Relaxed surfaces of FeAl3Si2 (Pbcn)

Miller indices refer to the conventional cell with roughly a = 6.0 Å, b = 6.0 Å, c = 9.4 Å. A slab's termination, or an adsorbate's site, needn't be the most stable one. Unless it was free, the lattice is the bulk crystal's, which may come from another functional.

A (110) slab (36 Al, 12 Fe and 24 Si atoms), relaxed in PBEsol with the first 24 atoms held:
72
Lattice="8.494 0 0 0 9.4261 0 0 0 25.7932" pbc="T T F"
Al 3.259 5.977 11.328
Si 0.676 6.186 11.317
Si 4.923 7.953 11.317
Al 7.506 8.162 11.328
Al 5.24 1.264 11.395
Si 7.823 1.473 11.407
Si 3.576 3.24 11.407
Al 0.994 3.449 11.395
Al 6.34 5.977 12.494
Al 2.093 8.162 12.494
Si 2.171 1.473 12.812
Si 6.418 3.24 12.812
Fe 4.189 7.07 13.424
Fe 8.436 7.07 13.424
Al 0.003 0 13.485
Al 4.25 0 13.485
Fe 0.065 2.357 13.547
Fe 4.312 2.357 13.547
Al 0.003 4.713 13.485
Al 4.25 4.713 13.485
Si 2.082 6.186 14.159
Si 6.329 7.953 14.159
Al 6.408 1.264 14.476
Al 2.161 3.449 14.476
Al 0.906 1.373 7.014
Al 5.153 3.34 7.014
Al 7.551 6.011 6.988
Si 4.901 6.156 6.964
Si 0.654 7.983 6.964
Al 3.304 8.128 6.988
Si 3.492 1.514 7.056
Si 7.739 3.199 7.056
Al 2.079 6.054 8.282
Al 6.326 8.086 8.282
Si 6.415 1.535 8.576
Si 2.168 3.178 8.576
Al 4.2 0.009 9.149
Al 4.284 4.718 9.131
Al 8.447 4.704 9.149
Al 0.037 9.421 9.131
Fe 4.189 7.07 9.216
Fe 8.436 7.069 9.216
Fe 0.05 2.363 9.318
Fe 4.297 2.35 9.318
Si 6.328 6.168 9.931
Si 2.081 7.971 9.931
Al 2.146 1.242 10.257
Al 6.393 3.471 10.257
Al 7.501 5.922 15.622
Si 4.92 6.252 15.557
Si 0.673 7.887 15.557
Al 3.254 8.217 15.622
Al 0.999 1.203 15.711
Si 3.593 1.525 15.691
Si 7.84 3.188 15.691
Al 5.246 3.51 15.711
Al 2.115 5.872 16.72
Al 6.362 8.267 16.72
Si 6.44 1.424 17.082
Si 2.193 3.289 17.082
Fe 8.463 7.041 17.566
Fe 4.216 7.098 17.566
Fe 0.077 2.32 17.707
Fe 4.324 2.393 17.707
Al 4.302 0.021 18.03
Al 0.055 4.693 18.03
Al 4.247 4.755 18.072
Al 0 9.385 18.072
Si 6.374 6.353 18.277
Si 2.127 7.786 18.277
Al 2.158 1.437 18.653
Al 6.405 3.276 18.653

A (001) slab (24 Al, 8 Fe and 16 Si atoms), relaxed in PBEsol with the first 24 atoms held:
48
Lattice="6.0073 0 0 0 6.0049 0 0 0 31.7281" pbc="T T F"
Al 0 0 11.783
Al 3.004 3.002 11.783
Al 5.23 3.827 13.047
Al 2.226 5.181 13.047
Si 4.061 0.994 13.256
Si 1.057 2.009 13.256
Fe 0.087 0 14.14
Fe 3.091 3.002 14.14
Si 1.057 3.996 15.023
Si 4.061 5.011 15.023
Al 2.226 0.824 15.232
Al 5.23 2.178 15.232
Al 0 0 16.496
Al 3.004 3.002 16.496
Al 0.777 3.827 17.76
Al 3.781 5.181 17.76
Si 1.946 0.994 17.969
Si 4.95 2.009 17.969
Fe 5.92 0 18.853
Fe 2.916 3.002 18.853
Si 4.95 3.996 19.736
Si 1.946 5.011 19.736
Al 3.781 0.824 19.945
Al 0.777 2.178 19.945
Al 5.947 0.545 6.968
Al 2.943 2.458 6.968
Al 0.746 3.906 8.242
Al 3.749 5.101 8.242
Si 1.926 0.871 8.653
Si 4.93 2.131 8.653
Fe 5.878 0.025 9.447
Fe 2.875 2.977 9.447
Si 4.9 4.051 10.296
Si 1.896 4.956 10.296
Al 3.763 0.79 10.54
Al 0.759 2.212 10.54
Al 2.987 3.007 21.2
Al 5.991 6 21.2
Al 5.228 3.8 22.442
Al 2.224 5.208 22.442
Si 4.071 1.016 22.648
Si 1.068 1.986 22.648
Fe 3.113 3.031 23.527
Fe 0.109 5.976 23.527
Si 1.065 3.934 24.294
Si 4.069 5.074 24.294
Al 2.213 0.922 24.611
Al 5.217 2.08 24.611

A (100) slab (24 Al, 8 Fe and 16 Si atoms), relaxed in PBEsol:
48
Lattice="6.0073 0 0 0 9.4261 0 0 0 25.1346" pbc="T T F"
Si 4.23 1.883 7.053
Si 1.777 6.596 7.053
Al 2.239 3.463 7.269
Al 3.768 8.177 7.269
Al 0.091 0.003 7.745
Al 5.916 4.716 7.745
Fe 0.183 2.351 8.169
Fe 5.825 7.064 8.169
Al 2.316 1.188 8.742
Al 3.692 5.901 8.742
Si 4.189 3.219 9.133
Si 1.818 7.932 9.133
Si 1.137 3.134 10.076
Si 4.871 7.847 10.076
Al 5.319 1.136 10.192
Al 0.689 5.849 10.192
Al 3 4.687 11.019
Al 3.007 9.4 11.019
Fe 3.176 2.32 11.089
Fe 2.832 7.033 11.089
Al 5.293 3.433 11.866
Al 0.714 8.146 11.866
Si 1.119 1.48 12.052
Si 4.888 6.193 12.052
Si 4.123 1.48 13.082
Si 1.884 6.193 13.082
Al 2.29 3.433 13.268
Al 3.718 8.146 13.268
Fe 0.172 2.32 14.046
Fe 5.835 7.033 14.046
Al 6.004 4.687 14.115
Al 0.004 9.4 14.115
Al 2.315 1.136 14.943
Al 3.692 5.849 14.943
Si 4.14 3.134 15.059
Si 1.867 7.847 15.059
Si 1.185 3.219 16.001
Si 4.822 7.932 16.001
Al 5.319 1.188 16.393
Al 0.688 5.901 16.393
Fe 3.186 2.351 16.966
Fe 2.821 7.064 16.966
Al 3.095 0.003 17.39
Al 2.913 4.716 17.39
Al 5.243 3.463 17.866
Al 0.765 8.177 17.866
Si 1.226 1.883 18.082
Si 4.781 6.596 18.082

A (010) slab (24 Al, 8 Fe and 16 Si atoms), relaxed in PBEsol:
48
Lattice="6.0049 0 0 0 9.4261 0 0 0 25.2658" pbc="T T F"
Al 4.808 6.697 6.924
Al 1.197 7.442 6.924
Si 1.059 1.884 6.977
Si 4.946 2.829 6.977
Al 3.098 4.743 7.929
Al 2.907 9.396 7.929
Fe 3.002 2.357 8.071
Fe 3.002 7.07 8.338
Al 5.197 1.177 8.882
Al 0.808 3.536 8.882
Si 0.974 6.216 9.159
Si 5.031 7.923 9.159
Si 1.988 1.494 10.021
Si 4.017 3.219 10.021
Al 3.792 5.948 10.338
Al 2.213 8.191 10.338
Fe 0 2.357 11.035
Al 5.983 4.718 11.114
Al 0.022 9.421 11.114
Fe 0 7.07 11.247
Al 3.813 1.253 11.873
Al 2.192 3.46 11.873
Si 2.008 6.225 12.202
Si 3.997 7.914 12.202
Si 0.995 1.512 13.064
Si 5.01 3.201 13.064
Al 5.194 5.966 13.393
Al 0.811 8.173 13.393
Fe 3.002 2.357 14.019
Al 3.025 0.005 14.152
Al 2.98 4.708 14.152
Fe 3.002 7.07 14.23
Al 5.215 1.235 14.928
Al 0.79 3.478 14.928
Si 1.014 6.207 15.245
Si 4.991 7.933 15.245
Si 2.028 1.503 16.107
Si 3.977 3.21 16.107
Al 3.81 5.89 16.384
Al 2.195 8.249 16.384
Fe 0 2.357 16.928
Fe 0 7.07 17.194
Al 5.91 0.03 17.337
Al 0.095 4.683 17.337
Al 4.2 1.984 18.342
Al 1.805 2.729 18.342
Si 1.943 6.597 18.288
Si 4.062 7.543 18.288

A (110) slab (72 Al, 24 Fe and 48 Si atoms), relaxed in PBEsol:
144
Lattice="9.4261 0 0 0 16.9879 0 0 0 26.9706" pbc="T T F"
Si 6.047 12.181 6.965
Al 8.129 13.58 7.001
Al 3.323 11.903 7.053
Si 1.415 13.439 7.058
Al 5.858 9.651 7.379
Al 1.301 15.921 7.421
Si 8.153 16.165 7.38
Si 3.288 9.348 7.471
Al 6.128 6.34 8.246
Al 8.063 2.171 8.315
Al 8.16 10.647 8.368
Al 5.996 14.886 8.378
Si 1.566 2.162 8.633
Si 1.474 10.595 8.643
Si 3.187 6.294 8.742
Si 3.297 14.867 8.695
Al 4.699 4.164 8.814
Al 0.001 4.34 8.85
Al 4.741 0.177 9.007
Al 0.023 8.352 8.98
Fe 7.113 0.046 9.216
Fe 7.058 4.293 9.216
Fe 7.092 8.574 9.204
Al 4.712 12.645 9.174
Al 0.004 12.84 9.191
Fe 7.067 12.783 9.223
Al 0.065 0.199 9.342
Al 4.747 8.284 9.337
Fe 2.349 12.716 9.324
Fe 2.347 4.208 9.371
Fe 2.377 8.432 9.354
Fe 2.401 16.943 9.357
Si 6.143 2.209 9.866
Si 8.001 6.389 9.856
Si 8.007 14.926 9.9
Si 6.189 10.638 9.979
Al 3.51 2.153 10.226
Al 1.175 6.292 10.233
Al 3.489 10.542 10.247
Al 1.258 14.883 10.268
Al 5.897 5.206 11.202
Al 1.181 3.274 11.303
Si 7.939 3.619 11.26
Si 6.265 7.784 11.318
Al 8.23 9.449 11.271
Si 7.946 12.068 11.314
Al 5.945 13.728 11.298
Si 6.169 16.33 11.284
Si 1.549 0.686 11.445
Al 8.133 1.022 11.377
Si 3.201 4.895 11.4
Si 1.452 9.157 11.394
Al 1.259 11.757 11.372
Si 3.238 13.417 11.41
Al 3.533 16.019 11.356
Al 3.401 7.471 11.456
Al 5.963 2.176 12.466
Al 8.146 6.365 12.468
Al 6.002 10.627 12.522
Al 8.113 14.915 12.487
Si 3.183 2.094 12.798
Si 1.454 6.301 12.814
Si 3.236 10.566 12.804
Si 1.514 14.834 12.798
Fe 7.048 0.068 13.414
Al 4.701 4.287 13.444
Fe 7.052 4.302 13.41
Fe 7.07 8.54 13.419
Fe 7.068 12.802 13.411
Al 4.692 0.052 13.513
Al 9.405 4.188 13.457
Al 4.719 8.469 13.509
Al 9.424 8.488 13.49
Al 4.711 12.74 13.48
Al 0.006 12.759 13.462
Al 9.414 16.941 13.526
Fe 2.335 4.173 13.556
Fe 2.355 8.426 13.559
Fe 2.357 12.688 13.552
Fe 2.338 16.926 13.561
Si 7.896 2.146 14.173
Si 6.227 6.394 14.173
Si 7.949 10.662 14.167
Si 6.167 14.928 14.157
Al 1.289 10.601 14.448
Al 1.25 2.064 14.505
Al 3.4 6.314 14.484
Al 3.433 14.864 14.502
Si 6.262 3.554 15.526
Al 8.114 13.757 15.515
Al 3.42 3.218 15.594
Al 8.246 5.209 15.614
Si 7.951 7.811 15.561
Al 5.972 9.471 15.599
Si 6.165 12.071 15.577
Si 7.914 16.333 15.571
Si 3.225 0.621 15.711
Al 5.894 0.966 15.668
Si 1.456 4.898 15.686
Al 1.232 7.5 15.673
Si 3.233 9.16 15.657
Al 3.517 11.78 15.7
Si 1.552 13.444 15.653
Al 1.184 16.022 15.768
Al 8.223 2.087 16.745
Al 5.971 6.345 16.703
Al 8.202 10.686 16.723
Al 5.888 14.936 16.738
Si 1.476 10.59 16.991
Si 1.429 2.032 17.105
Si 3.294 6.303 17.071
Si 3.288 14.839 17.115
Fe 7.06 0.032 17.599
Al 4.778 4.041 17.629
Fe 7.114 4.286 17.614
Fe 7.062 8.512 17.646
Fe 7.09 12.796 17.617
Al 0.034 12.945 17.634
Fe 2.354 8.445 17.748
Fe 2.4 4.194 17.755
Al 4.717 8.388 17.78
Al -0.001 8.584 17.797
Fe 2.379 12.654 17.766
Fe 2.344 16.935 17.754
Al 0.028 4.063 17.963
Al 4.736 12.876 17.991
Al 4.714 16.888 18.121
Al 9.412 0.076 18.157
Si 7.901 14.934 18.228
Si 6.279 2.078 18.337
Si 8.01 6.361 18.276
Si 6.187 10.633 18.328
Al 1.283 6.342 18.593
Al 3.447 10.581 18.603
Al 3.35 2.07 18.655
Al 1.415 14.888 18.725
Al 6.014 5.307 19.55
Si 8.001 11.88 19.5
Si 3.44 5.063 19.591
Al 1.145 11.577 19.592
Si 6.128 7.789 19.912
Al 8.036 9.325 19.917
Al 3.415 7.648 19.97
Si 1.334 9.047 20.006
